Relaxed structures from a DFT study of Co(tmeda)Cl2 adsorbed on Co/Si-terminated CoSi(100) precovered with 14.1 Si per nm²

They can include metastable forms and reference structures, such as a clean host or a free molecule. Learned potentials proposed many of the starting structures, and made any amorphous part.

A slab (Co64Si86), relaxed in rev-vdW-DF2 with the first 64 atoms held:
150
Lattice="12.4992 0 0 0 12.4992 0 0 0 22.5" pbc="T T F"
Co 0 2.219 6
Co 6.25 2.219 6
Co 3.125 5.344 6
Co 9.374 5.344 6
Co 0 8.469 6
Co 6.25 8.469 6
Co 3.125 11.594 6
Co 9.374 11.594 6
Si 0.983 0 6.055
Si 7.232 0 6.055
Si 4.107 3.125 6.055
Si 10.357 3.125 6.055
Si 0.983 6.25 6.055
Si 7.232 6.25 6.055
Si 4.107 9.374 6.055
Si 10.357 9.374 6.055
Si 4.687 0.58 6.874
Si 10.937 0.58 6.874
Co 2.468 1.562 6.929
Co 8.718 1.562 6.929
Si 1.562 3.704 6.874
Si 7.812 3.704 6.874
Co 5.593 4.687 6.929
Co 11.842 4.687 6.929
Si 4.687 6.829 6.874
Si 10.937 6.829 6.874
Co 2.468 7.812 6.929
Co 8.718 7.812 6.929
Si 1.562 9.954 6.874
Si 7.812 9.954 6.874
Co 5.593 10.937 6.929
Co 11.842 10.937 6.929
Co 4.687 2.468 8.21
Co 10.937 2.468 8.21
Co 1.562 5.593 8.21
Co 7.812 5.593 8.21
Co 4.687 8.718 8.21
Co 10.937 8.718 8.21
Co 1.562 11.842 8.21
Co 7.812 11.842 8.21
Si 0.58 1.562 8.264
Si 6.829 1.562 8.264
Si 3.704 4.687 8.264
Si 9.954 4.687 8.264
Si 0.58 7.812 8.264
Si 6.829 7.812 8.264
Si 3.704 10.937 8.264
Si 9.954 10.937 8.264
Co 5.344 0 9.139
Co 11.594 0 9.139
Si 3.125 0.983 9.084
Si 9.374 0.983 9.084
Co 2.219 3.125 9.139
Co 8.469 3.125 9.139
Si 0 4.107 9.084
Si 6.25 4.107 9.084
Co 5.344 6.25 9.139
Co 11.594 6.25 9.139
Si 3.125 7.232 9.084
Si 9.374 7.232 9.084
Co 2.219 9.374 9.139
Co 8.469 9.374 9.139
Si 0 10.357 9.084
Si 6.25 10.357 9.084
Co 0.018 2.215 10.425
Co 6.253 2.215 10.42
Co 3.108 5.332 10.431
Co 9.388 5.346 10.442
Co 0.018 8.465 10.425
Co 6.253 8.463 10.421
Co 3.107 11.581 10.431
Co 9.388 11.596 10.442
Si 7.252 -0.001 10.485
Si 4.106 3.117 10.466
Si 10.371 3.149 10.481
Si 0.961 6.237 10.506
Si 7.252 6.249 10.486
Si 4.105 9.366 10.465
Si 10.371 9.399 10.481
Si 0.961 12.486 10.506
Si 4.69 0.567 11.265
Si 10.945 0.572 11.312
Co 2.461 1.551 11.341
Co 8.725 1.581 11.322
Si 1.554 3.687 11.303
Si 7.829 3.748 11.268
Co 5.601 4.696 11.324
Si 4.689 6.817 11.266
Si 10.945 6.821 11.313
Co 2.46 7.801 11.341
Co 8.726 7.83 11.321
Si 1.554 9.937 11.304
Si 7.83 9.998 11.268
Co 5.601 10.946 11.323
Co 11.838 4.699 11.409
Co 11.837 10.949 11.41
Co 4.704 2.385 12.616
Co 10.958 2.458 12.584
Si 3.689 4.671 12.641
Co 4.704 8.636 12.616
Co 10.959 8.708 12.584
Si 3.689 10.921 12.641
Si 6.837 1.564 12.681
Co 1.521 5.513 12.706
Co 7.849 5.645 12.732
Si 6.837 7.814 12.681
Co 1.521 11.763 12.706
Co 7.849 11.894 12.73
Si 0.578 1.604 12.758
Si 0.579 7.854 12.758
Si 10.002 4.698 12.875
Si 10.001 10.948 12.875
Si 3.066 0.824 13.431
Si 6.288 3.983 13.407
Si 3.065 7.073 13.431
Si 6.289 10.234 13.405
Si 9.385 1.018 13.49
Co 8.401 3.136 13.47
Si 9.385 7.268 13.49
Co 8.401 9.386 13.47
Co 2.335 3.051 13.587
Si 12.477 3.933 13.649
Co 2.334 9.301 13.587
Si 12.476 10.184 13.649
Co 11.568 0.052 13.743
Co 5.311 6.192 13.7
Co 11.568 6.301 13.743
Co 5.312 12.441 13.7
Si 1.088 6.196 14.926
Si 1.087 12.447 14.927
Si 7.204 0.113 15.002
Si 4.731 1.766 14.996
Si 4.316 4.216 14.988
Si 7.204 6.363 15.002
Si 4.729 8.016 14.994
Si 4.315 10.465 14.987
Si 8.489 4.41 15.315
Si 8.489 10.658 15.318
Si 10.838 1.31 15.622
Si 8.527 2.015 15.636
Si 1.788 3.975 15.642
Si 10.838 7.56 15.621
Si 8.527 8.265 15.636
Si 1.785 10.224 15.64
Si 2.452 1.705 15.748
Si 10.69 5.24 15.718
Si 2.452 7.954 15.749
Si 10.69 11.489 15.717
Si 12.017 3.36 16.029
Si 12.015 9.609 16.03

A slab (Co64Si86), relaxed in rev-vdW-DF2 with the first 64 atoms held:
150
Lattice="12.4992 0 0 0 12.4992 0 0 0 22.5" pbc="T T F"
Co 0 2.219 6
Co 6.25 2.219 6
Co 3.125 5.344 6
Co 9.374 5.344 6
Co 0 8.469 6
Co 6.25 8.469 6
Co 3.125 11.594 6
Co 9.374 11.594 6
Si 0.983 0 6.055
Si 7.232 0 6.055
Si 4.107 3.125 6.055
Si 10.357 3.125 6.055
Si 0.983 6.25 6.055
Si 7.232 6.25 6.055
Si 4.107 9.374 6.055
Si 10.357 9.374 6.055
Si 4.687 0.58 6.874
Si 10.937 0.58 6.874
Co 2.468 1.562 6.929
Co 8.718 1.562 6.929
Si 1.562 3.704 6.874
Si 7.812 3.704 6.874
Co 5.593 4.687 6.929
Co 11.842 4.687 6.929
Si 4.687 6.829 6.874
Si 10.937 6.829 6.874
Co 2.468 7.812 6.929
Co 8.718 7.812 6.929
Si 1.562 9.954 6.874
Si 7.812 9.954 6.874
Co 5.593 10.937 6.929
Co 11.842 10.937 6.929
Co 4.687 2.468 8.21
Co 10.937 2.468 8.21
Co 1.562 5.593 8.21
Co 7.812 5.593 8.21
Co 4.687 8.718 8.21
Co 10.937 8.718 8.21
Co 1.562 11.842 8.21
Co 7.812 11.842 8.21
Si 0.58 1.562 8.264
Si 6.829 1.562 8.264
Si 3.704 4.687 8.264
Si 9.954 4.687 8.264
Si 0.58 7.812 8.264
Si 6.829 7.812 8.264
Si 3.704 10.937 8.264
Si 9.954 10.937 8.264
Co 5.344 0 9.139
Co 11.594 0 9.139
Si 3.125 0.983 9.084
Si 9.374 0.983 9.084
Co 2.219 3.125 9.139
Co 8.469 3.125 9.139
Si 0 4.107 9.084
Si 6.25 4.107 9.084
Co 5.344 6.25 9.139
Co 11.594 6.25 9.139
Si 3.125 7.232 9.084
Si 9.374 7.232 9.084
Co 2.219 9.374 9.139
Co 8.469 9.374 9.139
Si 0 10.357 9.084
Si 6.25 10.357 9.084
Co 6.264 2.206 10.426
Co 12.494 2.237 10.43
Co 3.121 5.342 10.443
Co 9.401 5.334 10.417
Co 0.022 8.461 10.414
Co 6.242 8.468 10.432
Co 3.143 11.58 10.412
Co 9.359 11.589 10.427
Si 0.988 0.012 10.457
Si 4.113 3.13 10.481
Si 10.363 3.138 10.501
Si 0.986 6.242 10.514
Si 7.237 6.24 10.471
Si 4.104 9.369 10.503
Si 10.361 9.377 10.46
Si 7.226 12.49 10.495
Si 4.683 0.563 11.287
Si 10.925 0.589 11.275
Co 2.471 1.572 11.316
Co 8.723 1.55 11.342
Si 1.565 3.711 11.318
Si 7.831 3.674 11.294
Co 5.598 4.675 11.341
Si 4.695 6.82 11.303
Si 10.949 6.83 11.275
Co 8.706 7.817 11.31
Si 1.582 9.935 11.29
Si 7.814 9.962 11.288
Co 11.824 10.954 11.302
Co 11.86 4.695 11.4
Co 2.474 7.803 11.387
Co 5.585 10.942 11.384
Co 1.561 11.826 12.547
Co 4.757 2.401 12.629
Co 10.955 2.439 12.65
Co 7.853 5.545 12.572
Co 10.954 8.718 12.556
Co 1.558 5.563 12.732
Co 4.681 8.687 12.692
Co 7.816 11.821 12.723
Si 0.597 1.538 12.773
Si 6.892 1.524 12.769
Si 3.736 4.653 12.808
Si 9.966 4.693 12.773
Si 0.581 7.832 12.754
Si 6.86 7.753 12.765
Si 3.662 10.918 12.787
Si 9.973 10.886 12.774
Si 3.068 0.882 13.434
Si 9.392 7.166 13.419
Si 0.017 10.329 13.406
Si 9.422 0.882 13.489
Co 2.242 3.051 13.529
Si 6.33 4.079 13.489
Co 5.381 6.189 13.531
Co 11.557 6.28 13.533
Si 3.163 7.122 13.546
Co 8.481 9.311 13.518
Si 6.277 10.231 13.457
Co 11.572 12.453 13.5
Si 0.031 4.033 13.618
Co 5.237 12.457 13.618
Co 8.531 3.05 13.676
Co 2.166 9.33 13.658
Si 5.353 2.104 14.845
Si 10.772 3.127 15.053
Si 1.615 6.02 15.138
Si 4.688 9.053 15.088
Si 7.596 11.96 15.133
Si 12.02 1.091 15.43
Si 12.239 7.49 15.406
Si 7.598 1.819 15.498
Si 2.949 4.066 15.507
Si 6.158 7.236 15.46
Si 9.24 10.298 15.499
Si 1.866 1.917 15.553
Si 5.48 4.944 15.643
Si 10.245 6.403 15.646
Si 8.453 8.072 15.584
Si 0.788 9.598 15.594
Si 11.493 11.271 15.576
Si 3.911 0.547 15.767
Si 7.902 4.083 15.782
Si 5.39 11.221 15.766
Si 2.641 8.182 15.899
Si 9.944 4.465 16.89

A slab (Co64Si86), relaxed in rev-vdW-DF2 with the first 64 atoms held:
150
Lattice="12.4992 0 0 0 12.4992 0 0 0 22.5" pbc="T T F"
Co 0 2.219 6
Co 6.25 2.219 6
Co 3.125 5.344 6
Co 9.374 5.344 6
Co 0 8.469 6
Co 6.25 8.469 6
Co 3.125 11.594 6
Co 9.374 11.594 6
Si 0.983 0 6.055
Si 7.232 0 6.055
Si 4.107 3.125 6.055
Si 10.357 3.125 6.055
Si 0.983 6.25 6.055
Si 7.232 6.25 6.055
Si 4.107 9.374 6.055
Si 10.357 9.374 6.055
Si 4.687 0.58 6.874
Si 10.937 0.58 6.874
Co 2.468 1.562 6.929
Co 8.718 1.562 6.929
Si 1.562 3.704 6.874
Si 7.812 3.704 6.874
Co 5.593 4.687 6.929
Co 11.842 4.687 6.929
Si 4.687 6.829 6.874
Si 10.937 6.829 6.874
Co 2.468 7.812 6.929
Co 8.718 7.812 6.929
Si 1.562 9.954 6.874
Si 7.812 9.954 6.874
Co 5.593 10.937 6.929
Co 11.842 10.937 6.929
Co 4.687 2.468 8.21
Co 10.937 2.468 8.21
Co 1.562 5.593 8.21
Co 7.812 5.593 8.21
Co 4.687 8.718 8.21
Co 10.937 8.718 8.21
Co 1.562 11.842 8.21
Co 7.812 11.842 8.21
Si 0.58 1.562 8.264
Si 6.829 1.562 8.264
Si 3.704 4.687 8.264
Si 9.954 4.687 8.264
Si 0.58 7.812 8.264
Si 6.829 7.812 8.264
Si 3.704 10.937 8.264
Si 9.954 10.937 8.264
Co 5.344 0 9.139
Co 11.594 0 9.139
Si 3.125 0.983 9.084
Si 9.374 0.983 9.084
Co 2.219 3.125 9.139
Co 8.469 3.125 9.139
Si 0 4.107 9.084
Si 6.25 4.107 9.084
Co 5.344 6.25 9.139
Co 11.594 6.25 9.139
Si 3.125 7.232 9.084
Si 9.374 7.232 9.084
Co 2.219 9.374 9.139
Co 8.469 9.374 9.139
Si 0 10.357 9.084
Si 6.25 10.357 9.084
Co 0.014 2.223 10.421
Co 6.256 2.218 10.41
Co 3.111 5.332 10.437
Co 9.387 5.347 10.439
Co 0.018 8.464 10.422
Co 6.248 8.465 10.411
Co 3.1 11.572 10.409
Co 9.392 11.602 10.437
Si 7.249 0.007 10.489
Si 4.102 3.129 10.472
Si 10.365 3.152 10.49
Si 0.965 6.233 10.514
Si 7.248 6.242 10.488
Si 4.102 9.359 10.471
Si 10.374 9.397 10.48
Si 0.965 12.49 10.507
Si 4.692 0.573 11.256
Si 10.947 0.576 11.309
Co 2.468 1.523 11.343
Co 8.706 1.578 11.333
Si 1.576 3.671 11.318
Si 7.809 3.739 11.281
Co 5.595 4.694 11.321
Si 4.69 6.819 11.271
Si 10.948 6.815 11.319
Co 8.725 7.825 11.314
Si 1.548 9.939 11.31
Si 7.838 9.996 11.254
Co 5.616 10.935 11.298
Co 11.84 4.693 11.425
Co 2.457 7.801 11.355
Co 11.84 10.953 11.405
Co 4.695 2.439 12.574
Co 10.962 2.448 12.586
Co 4.695 8.667 12.621
Co 10.965 8.713 12.584
Si 3.677 10.939 12.61
Si 6.813 1.574 12.744
Co 1.533 5.517 12.706
Co 7.858 5.631 12.714
Si 6.837 7.83 12.67
Co 1.537 11.78 12.708
Co 7.872 11.88 12.721
Si 0.594 1.578 12.756
Si 3.712 4.684 12.753
Si 0.582 7.849 12.774
Si 9.999 4.694 12.897
Si 10.007 10.95 12.869
Si 3.103 7.076 13.447
Co 8.412 9.381 13.445
Si 6.313 10.24 13.381
Si 3.223 0.833 13.495
Si 9.388 1.026 13.477
Co 8.381 3.144 13.476
Si 6.234 4.012 13.461
Si 9.38 7.267 13.482
Co 5.367 12.391 13.472
Co 2.324 2.997 13.571
Si 0.015 3.905 13.639
Co 5.369 6.246 13.559
Co 2.335 9.316 13.621
Si 12.462 10.203 13.642
Co 11.589 0.034 13.745
Co 11.557 6.302 13.733
Si 4.388 10.11 14.848
Si 4.3 3.341 14.924
Si 1.071 6.13 14.918
Si 1.163 12.45 14.928
Si 7.16 6.341 14.996
Si 6.947 0.121 15.165
Si 4.793 7.705 15.171
Si 8.404 10.735 15.222
Si 8.467 4.384 15.344
Si 10.797 1.282 15.615
Si 8.457 1.98 15.592
Si 10.768 7.519 15.62
Si 8.475 8.279 15.607
Si 1.607 10.133 15.636
Si 1.806 3.917 15.655
Si 10.691 5.198 15.696
Si 10.627 11.462 15.671
Si 4.576 12.41 15.72
Si 2.677 1.598 15.815
Si 2.432 7.899 15.751
Si 12.021 3.317 16.007
Si 11.892 9.56 16.07

A slab (C6Cl2Co65H16N2Si86), relaxed in rev-vdW-DF2 with the first 64 atoms held:
177
Lattice="12.4992 0 0 0 12.4992 0 0 0 27.5" pbc="T T F"
Co 0 2.219 6
Co 6.25 2.219 6
Co 3.125 5.344 6
Co 9.374 5.344 6
Co 0 8.469 6
Co 6.25 8.469 6
Co 3.125 11.594 6
Co 9.374 11.594 6
Si 0.983 0 6.055
Si 7.232 0 6.055
Si 4.107 3.125 6.055
Si 10.357 3.125 6.055
Si 0.983 6.25 6.055
Si 7.232 6.25 6.055
Si 4.107 9.374 6.055
Si 10.357 9.374 6.055
Si 4.687 0.58 6.874
Si 10.937 0.58 6.874
Co 2.468 1.562 6.929
Co 8.718 1.562 6.929
Si 1.562 3.704 6.874
Si 7.812 3.704 6.874
Co 5.593 4.687 6.929
Co 11.842 4.687 6.929
Si 4.687 6.829 6.874
Si 10.937 6.829 6.874
Co 2.468 7.812 6.929
Co 8.718 7.812 6.929
Si 1.562 9.954 6.874
Si 7.812 9.954 6.874
Co 5.593 10.937 6.929
Co 11.842 10.937 6.929
Co 4.687 2.468 8.21
Co 10.937 2.468 8.21
Co 1.562 5.593 8.21
Co 7.812 5.593 8.21
Co 4.687 8.718 8.21
Co 10.937 8.718 8.21
Co 1.562 11.842 8.21
Co 7.812 11.842 8.21
Si 0.58 1.562 8.264
Si 6.829 1.562 8.264
Si 3.704 4.687 8.264
Si 9.954 4.687 8.264
Si 0.58 7.812 8.264
Si 6.829 7.812 8.264
Si 3.704 10.937 8.264
Si 9.954 10.937 8.264
Co 5.344 0 9.138
Co 11.594 0 9.138
Si 3.125 0.983 9.084
Si 9.374 0.983 9.084
Co 2.219 3.125 9.138
Co 8.469 3.125 9.138
Si 0 4.107 9.084
Si 6.25 4.107 9.084
Co 5.344 6.25 9.138
Co 11.594 6.25 9.138
Si 3.125 7.232 9.084
Si 9.374 7.232 9.084
Co 2.219 9.374 9.138
Co 8.469 9.374 9.138
Si 0 10.357 9.084
Si 6.25 10.357 9.084
Co 0.017 2.22 10.426
Co 6.251 2.219 10.408
Co 3.092 5.323 10.421
Co 9.394 5.35 10.439
Co 0.017 8.472 10.431
Co 6.256 8.467 10.397
Co 3.119 11.585 10.431
Co 9.38 11.595 10.439
Si 4.101 3.112 10.466
Si 10.375 3.153 10.482
Si 0.961 6.241 10.523
Si 7.249 6.253 10.488
Si 4.103 9.391 10.464
Si 10.363 9.392 10.494
Si 0.973 12.49 10.499
Si 7.243 12.49 10.49
Si 4.682 6.792 11.242
Si 4.691 0.578 11.264
Si 10.946 0.576 11.305
Co 2.457 1.548 11.343
Co 8.729 1.577 11.313
Si 1.548 3.699 11.319
Si 7.833 3.751 11.257
Co 5.61 4.681 11.309
Si 10.949 6.823 11.319
Co 8.718 7.821 11.325
Si 1.588 9.933 11.31
Si 7.803 9.985 11.282
Co 5.593 10.937 11.343
Co 11.851 4.701 11.415
Co 2.441 7.803 11.37
Co 11.832 10.954 11.398
Co 4.674 8.615 12.512
Co 4.7 2.446 12.613
Co 10.959 2.458 12.594
Si 3.678 4.659 12.637
Co 10.977 8.694 12.61
Si 6.84 1.596 12.657
Co 7.863 5.641 12.722
Si 6.813 7.847 12.698
Co 1.549 11.76 12.682
Co 7.844 11.883 12.722
Si 0.581 1.601 12.765
Co 1.536 5.544 12.761
Si 0.608 7.828 12.799
Si 3.732 10.924 12.795
Si 9.999 4.691 12.863
Si 9.983 10.953 12.867
Si 3.11 0.818 13.424
Co 8.413 3.127 13.447
Si 6.307 3.993 13.408
Co 5.358 0.044 13.501
Si 9.372 1.006 13.47
Co 5.344 6.152 13.52
Si 3.181 7.08 13.477
Si 9.375 7.276 13.489
Co 8.384 9.398 13.466
Si 0.019 10.219 13.517
Si 6.227 10.294 13.527
Co 2.298 3.039 13.582
Co 11.57 0.053 13.736
Si 12.457 3.924 13.683
Co 11.57 6.253 13.736
Co 2.407 9.28 13.748
Si 4.559 9.25 14.845
Si 1.096 12.357 14.92
Si 7.061 0.143 15.017
Si 4.376 4.076 14.95
Si 1.067 6.184 14.987
Si 4.804 1.6 15.052
Si 7.084 6.338 15.061
Si 8.434 4.399 15.288
Si 8.384 10.694 15.29
Si 10.848 1.332 15.561
Si 8.508 1.995 15.609
Si 1.696 3.905 15.621
Si 4.748 6.923 15.636
Si 10.699 7.443 15.639
Si 8.42 8.26 15.598
Si 2.463 1.656 15.697
Si 10.681 5.13 15.65
Si 11.779 9.539 15.708
Si 10.576 11.511 15.716
Si 2.484 7.861 15.827
Si 1.523 10.158 15.777
Si 11.993 3.306 16.257
Cl 4.233 10.47 16.874
Co 2.442 9.276 17.618
H 2.613 0.035 18.168
H 5.192 7.378 18.197
Cl 0.605 8.105 18.184
H 0.381 11.783 18.164
H 5.549 9.072 18.623
H 3.133 6.349 18.873
C 5.094 8.142 18.983
H 12.388 10.337 19.09
N 1.963 10.773 19.14
C 0.549 11.211 19.087
C 2.788 12.001 19.112
H 3.856 11.769 19.175
N 3.664 8.348 19.29
C 3.117 7.045 19.722
H 5.635 7.792 19.883
H 2.507 0.163 19.953
H 0.32 11.86 19.953
H 2.079 7.151 20.052
H 4.347 10.088 20.243
C 3.552 9.342 20.385
C 2.196 10.021 20.398
H 3.733 6.632 20.544
H 1.393 9.275 20.485
H 2.125 10.705 21.267
H 3.739 8.858 21.364

A slab (C6Cl2Co65H16N2Si86), relaxed in rev-vdW-DF2 with the first 64 atoms held:
177
Lattice="12.4992 0 0 0 12.4992 0 0 0 27.5" pbc="T T F"
Co 0 2.219 6
Co 6.25 2.219 6
Co 3.125 5.344 6
Co 9.374 5.344 6
Co 0 8.469 6
Co 6.25 8.469 6
Co 3.125 11.594 6
Co 9.374 11.594 6
Si 0.983 0 6.055
Si 7.232 0 6.055
Si 4.107 3.125 6.055
Si 10.357 3.125 6.055
Si 0.983 6.25 6.055
Si 7.232 6.25 6.055
Si 4.107 9.374 6.055
Si 10.357 9.374 6.055
Si 4.687 0.58 6.874
Si 10.937 0.58 6.874
Co 2.468 1.562 6.929
Co 8.718 1.562 6.929
Si 1.562 3.704 6.874
Si 7.812 3.704 6.874
Co 5.593 4.687 6.929
Co 11.842 4.687 6.929
Si 4.687 6.829 6.874
Si 10.937 6.829 6.874
Co 2.468 7.812 6.929
Co 8.718 7.812 6.929
Si 1.562 9.954 6.874
Si 7.812 9.954 6.874
Co 5.593 10.937 6.929
Co 11.842 10.937 6.929
Co 4.687 2.468 8.21
Co 10.937 2.468 8.21
Co 1.562 5.593 8.21
Co 7.812 5.593 8.21
Co 4.687 8.718 8.21
Co 10.937 8.718 8.21
Co 1.562 11.842 8.21
Co 7.812 11.842 8.21
Si 0.58 1.562 8.264
Si 6.829 1.562 8.264
Si 3.704 4.687 8.264
Si 9.954 4.687 8.264
Si 0.58 7.812 8.264
Si 6.829 7.812 8.264
Si 3.704 10.937 8.264
Si 9.954 10.937 8.264
Co 5.344 0 9.138
Co 11.594 0 9.138
Si 3.125 0.983 9.084
Si 9.374 0.983 9.084
Co 2.219 3.125 9.138
Co 8.469 3.125 9.138
Si 0 4.107 9.084
Si 6.25 4.107 9.084
Co 5.344 6.25 9.138
Co 11.594 6.25 9.138
Si 3.125 7.232 9.084
Si 9.374 7.232 9.084
Co 2.219 9.374 9.138
Co 8.469 9.374 9.138
Si 0 10.357 9.084
Si 6.25 10.357 9.084
Co 0.014 2.214 10.422
Co 6.251 2.21 10.422
Co 3.108 5.326 10.427
Co 9.387 5.349 10.44
Co 0.014 8.471 10.425
Co 6.271 8.468 10.417
Co 3.104 11.59 10.422
Co 9.39 11.594 10.442
Si 4.106 3.112 10.472
Si 10.367 3.145 10.483
Si 0.958 6.24 10.494
Si 7.255 6.251 10.49
Si 4.113 9.372 10.455
Si 10.368 9.402 10.5
Si 0.955 12.488 10.508
Si 7.252 12.49 10.495
Si 4.688 0.57 11.265
Si 10.944 0.562 11.322
Co 2.46 1.551 11.33
Co 8.72 1.567 11.327
Si 1.548 3.687 11.298
Si 7.829 3.738 11.271
Co 5.606 4.695 11.327
Si 4.7 6.811 11.256
Si 10.943 6.82 11.321
Co 2.467 7.806 11.294
Co 8.728 7.833 11.342
Si 1.56 9.945 11.304
Si 7.835 9.997 11.286
Co 5.601 10.947 11.334
Co 11.832 4.696 11.402
Co 11.837 10.945 11.432
Co 4.703 2.369 12.637
Co 10.956 2.452 12.582
Si 3.693 4.678 12.637
Co 4.724 8.634 12.57
Co 10.968 8.703 12.607
Si 3.685 10.935 12.617
Si 6.833 1.546 12.702
Co 1.517 5.535 12.68
Co 7.847 5.634 12.725
Si 0.59 7.845 12.749
Si 6.835 7.808 12.707
Co 1.518 11.786 12.71
Si 0.577 1.606 12.764
Co 7.859 11.882 12.754
Si 9.996 4.689 12.885
Si 10.032 10.933 12.935
Si 3.053 0.843 13.425
Si 6.284 3.99 13.414
Si 3.068 7.068 13.351
Si 6.265 10.228 13.427
Si 9.395 1.005 13.499
Co 2.313 3.084 13.549
Co 8.395 3.114 13.464
Si 9.385 7.261 13.51
Co 2.401 9.287 13.517
Co 8.389 9.385 13.505
Si 12.48 3.944 13.639
Co 5.275 6.233 13.72
Co 11.578 6.282 13.733
Si 0.095 10.164 13.661
Co 11.582 0.056 13.77
Co 5.287 12.406 13.751
Si 1.103 6.223 14.915
Si 7.196 0.07 15.034
Si 4.688 1.754 15.03
Si 4.327 4.224 14.979
Si 7.179 6.342 14.997
Si 4.534 8.141 14.97
Si 4.076 10.54 14.981
Si 1.113 12.375 14.959
Si 8.444 4.381 15.311
Si 8.549 10.654 15.352
Si 10.841 1.3 15.642
Si 8.519 1.99 15.636
Si 1.789 4.016 15.638
Si 10.855 7.533 15.633
Si 2.162 8.228 15.592
Si 2.379 1.763 15.659
Si 10.634 5.205 15.663
Si 8.52 8.237 15.66
Si 10.775 11.467 15.767
Si 11.999 3.368 16.004
Si 12.184 9.557 15.951
Si 2.215 10.887 16.527
Co 1.285 9.096 17.451
Cl 0.218 7.012 17.806
H 4.577 8.483 17.76
Cl 3.116 12.358 17.938
H 3.195 6.624 18.364
H 10.672 9.958 18.41
H 4.244 10.122 18.391
H 12.181 11.799 18.394
C 4.219 9.053 18.627
N 2.841 8.624 18.955
H 11.15 8.381 19.11
C 11.229 9.467 19.221
N 0.152 9.886 19.161
C 2.926 7.178 19.274
C 0.157 11.361 19.283
H 1.177 11.747 19.356
H 4.892 8.857 19.483
H 1.966 6.794 19.628
H 3.703 7.016 20.044
H 2.667 10.434 19.998
C 2.372 9.384 20.142
H 10.791 9.782 20.187
H 12.083 11.666 20.18
C 0.871 9.274 20.309
H 0.565 8.22 20.359
H 2.882 9.018 21.055
H 0.558 9.761 21.253
